Relaxed structures from a DFT study of N on O's site in amorphous In-Ga-Zn oxide (In:Ga:Zn = 4:1:1)

They can include metastable forms and reference structures, such as a clean host or a free molecule. Learned potentials proposed many of the starting structures, and made any amorphous part.

A periodic cell (Ga12In48NO101Zn12, charge -1), relaxed in HSE06:
174
Lattice="13.1745 0 0 0 13.1745 0 0 0 13.1745" pbc="T T T"
O 7.089 9.454 0.108
In 7.738 0.312 0.208
In 10.295 3.758 0.268
Zn 3.62 8.702 0.348
In 5.672 11.028 0.317
Ga 2.901 0.229 0.451
Ga 11.015 7.11 0.521
O 1.212 12.735 0.456
O 1.348 3.353 0.59
O 7.676 6.412 0.599
O 4.884 7.181 0.784
Ga 6.618 7.891 0.848
O 12.78 7.11 0.889
Ga 10.773 10.767 0.948
O 6.239 1.786 1.088
O 2.108 9.774 1.246
O 12.643 10.39 1.199
O 4.06 12.232 1.333
O 8.927 1.535 1.45
O 3.503 1.685 1.415
Zn 13.008 2.522 1.395
In 0.705 5.314 1.371
O 4.13 4.616 1.465
O 11.278 12.494 1.522
O 6.971 12.224 1.734
O 11.975 4.288 1.793
O 4.795 9.746 1.854
O 9.199 4.241 1.986
O 10.11 7.266 2.124
In 0.46 8.641 2.131
Zn 5.36 0.344 2.182
In 7.552 2.966 2.213
Ga 3.019 3.276 2.179
O 1.797 6.883 2.216
In 0.092 12.429 2.171
O 9.708 10.198 2.371
Ga 3.255 10.85 2.383
In 5.205 6.003 2.544
In 10.468 0.835 2.599
In 8.426 6.194 2.594
O 6.793 7.709 2.725
O 12.812 1.219 2.807
O 1.541 3.981 3.014
Zn 8.28 11.449 2.994
O 6.819 4.892 3.216
O 1.847 11.982 3.188
Ga 10.298 8.707 3.286
In 10.839 4.202 3.547
O 12.091 8.735 3.588
In 5.558 9.204 3.732
O 4.271 7.4 3.8
O 3.87 3.146 3.943
Ga 2.367 7.15 3.89
O 4.871 0.411 4.055
O 9.487 12.697 4.067
N 10.467 2.233 4.188
O 7.079 2.398 4.179
O 1.554 8.767 4.157
O 3.993 10.764 4.197
O 6.976 10.716 4.342
O 9.427 5.477 4.459
Ga 5.26 2.181 4.628
O 9.219 8.337 4.707
In 12.523 1.928 4.832
In 2.714 12.972 4.782
O 12.723 4.016 4.918
In 2.04 3.888 5.01
O 2.629 5.894 5.159
In 8.831 1.386 5.263
In 7.692 4.608 5.328
Zn 2.474 9.992 5.301
Zn 12.642 8.598 5.415
In 5.786 12.107 5.468
O 12.502 0.027 5.604
O 1.626 1.427 5.603
In 10.772 12.031 5.645
In 4.607 6.631 5.739
O 6.057 8.37 5.726
In 7.95 9.491 5.882
O 5.871 5.13 6.117
Zn 9.725 6.986 6.127
O 7.212 0.311 6.231
O 1.632 11.643 6.245
Zn 12.21 5.223 6.309
O 11.752 10.288 6.273
O 11.688 7.124 6.423
O 4.106 12.953 6.436
O 5.14 2.358 6.451
O 8.329 3.019 6.568
O 9.199 10.992 6.618
O 9.871 0.388 6.89
O 0.952 8.65 6.91
O 3.665 9.829 6.893
O 2.523 3.706 7.002
Ga 0.515 0.426 7.079
O 8.438 5.746 7.107
O 6.555 10.828 7.219
In 3.369 1.891 7.415
O 3.673 7.203 7.429
O 9.039 8.468 7.513
In 0.229 10.55 7.546
In 6.775 2.043 7.629
O 0.532 5.513 7.593
O 12.706 1.943 7.733
In 5.48 9.061 7.683
In 3.179 11.732 7.794
In 8.13 12.358 7.83
O 11.274 4.508 7.863
Zn 6.355 5.431 7.984
Ga 2.587 8.626 8.049
In 9.3 4.207 8.247
In 2.581 5.456 8.232
In 10.307 10.019 8.202
O 2.038 0.455 8.255
In 12.925 7.347 8.266
O 12.715 12.402 8.282
In 10.992 0.95 8.508
O 6.469 7.362 8.631
In 13.052 3.789 8.743
O 12.175 9.324 8.865
O 1.97 10.288 8.868
O 6.942 3.704 8.971
O 7.083 0.557 9.081
O 4.526 5.299 9.099
O 9.566 2.353 9.182
O 1.76 7.348 9.207
In 8.525 7.476 9.246
O 9.742 11.902 9.192
O 4.168 1.877 9.395
O 4.338 8.983 9.451
O 4.109 12.17 9.658
O 1.654 4.279 9.759
O 9.283 5.635 9.948
In 5.081 7.121 10.238
O 9.771 9.128 10.167
Zn 13.065 12.227 10.185
In 5.141 3.668 10.26
In 2.514 0.626 10.352
O 12.398 6.955 10.384
O 11.665 0.575 10.492
In 5.544 0.261 10.552
In 3.244 10.451 10.578
In 8.207 2.249 10.706
O 12.095 3.727 10.664
Zn 11.137 5.478 10.763
In 11.853 9.013 10.985
O 1.632 11.926 11.03
O 0.954 1.783 11.16
In 1.37 7.153 11.237
O 7.664 7.659 11.171
In 10.211 12.291 11.211
O 6.2 2.134 11.346
Ga 12.294 2.045 11.419
O 5.856 5.48 11.461
O 12.038 11.127 11.452
In 1.715 3.66 11.727
O 3.517 7.343 11.659
O 0.741 9.057 11.689
O 8.959 0.65 11.762
In 7.999 5.657 11.854
O 3.756 0.679 12.046
O 3.823 3.65 11.951
In 8.76 9.247 12.056
O 6.42 12.393 12.115
O 8.619 3.692 12.162
O 4.085 10.189 12.363
O 1.691 5.63 12.574
O 10.447 5.724 12.627
In 0.811 10.834 12.74
In 4.017 5.606 12.761
O 10.679 8.714 12.82
O 9.487 11.144 12.794
Zn 4.819 2.251 12.967
O 11.649 2.216 13.115
